Relaxed crystal structures

MgBe2Te3 (Imm2), relaxed in r2SCAN+rVV10:
{"group": "Imm2", "cell": {"a": 12.512, "b": 4.122, "c": 5.978}, "sites": [["Mg", "2a", 0, 0, 0], ["Be", "4c", 0.3292, 0, 0.0028], ["Te", "2b", 0, 0.5, 0.3027], ["Te", "4c", 0.1819, 0, 0.7325]]}

MgBe2Te3 (Imm2), relaxed in PBEsol:
{"group": "Imm2", "cell": {"a": 12.457, "b": 4.098, "c": 5.959}, "sites": [["Mg", "2a", 0, 0, 0], ["Be", "4c", 0.329, 0, 0.0036], ["Te", "2b", 0, 0.5, 0.3066], ["Te", "4c", 0.183, 0, 0.7316]]}
